Relaxed structures: WTeS on In2Se3-tet

In the stack, the two sheets are strained by up to about 3% to share a cell.

The stack (In6S4Se9Te4W4), relaxed in r2SCAN+rVV10:
27
Lattice="6.844 0 0 3.422 5.9271 0 0 0 27.5205" pbc="T T F"
Se 6.843 0 6.956
Se 3.422 1.976 6.958
Se 6.844 3.95 6.956
In 7.983 1.975 8.309
In 4.563 3.952 8.31
In 7.984 5.926 8.309
Se 5.704 1.975 10.007
Se 9.124 3.953 10.005
Se 5.702 5.924 10.001
In 5.709 1.975 12.512
In 9.122 3.956 12.51
In 5.699 5.921 12.506
Se 0.002 0 13.802
Se 3.417 1.973 13.773
Se 6.844 3.953 13.803
S 3.739 2.15 17.191
S 7.156 2.144 17.166
S 5.443 5.112 17.165
S 8.862 5.108 17.167
W 0.309 0.17 18.62
W 3.732 0.169 18.624
W 2.02 3.134 18.624
W 5.448 3.137 18.624
Te 3.733 2.146 20.493
Te 7.155 2.144 20.49
Te 5.442 5.111 20.49
Te 8.865 5.109 20.49
